Relaxed crystal structures

Sn5Se2I6 (C2/m), relaxed in r2SCAN+rVV10:
{"group": "C2/m", "cell": {"a": 14.187, "b": 4.393, "c": 14.835, "beta": 98.08}, "sites": [["Sn", "2a", 0, 0, 0], ["Sn", "4i", 0.1238, 0, 0.4779], ["Sn", "4i", 0.22, 0, 0.7655], ["Se", "4i", 0.2886, 0, 0.5978], ["I", "4i", 0.1187, 0, 0.199], ["I", "4i", 0.3657, 0, 0.0639], ["I", "4i", 0.4211, 0, 0.3483]]}
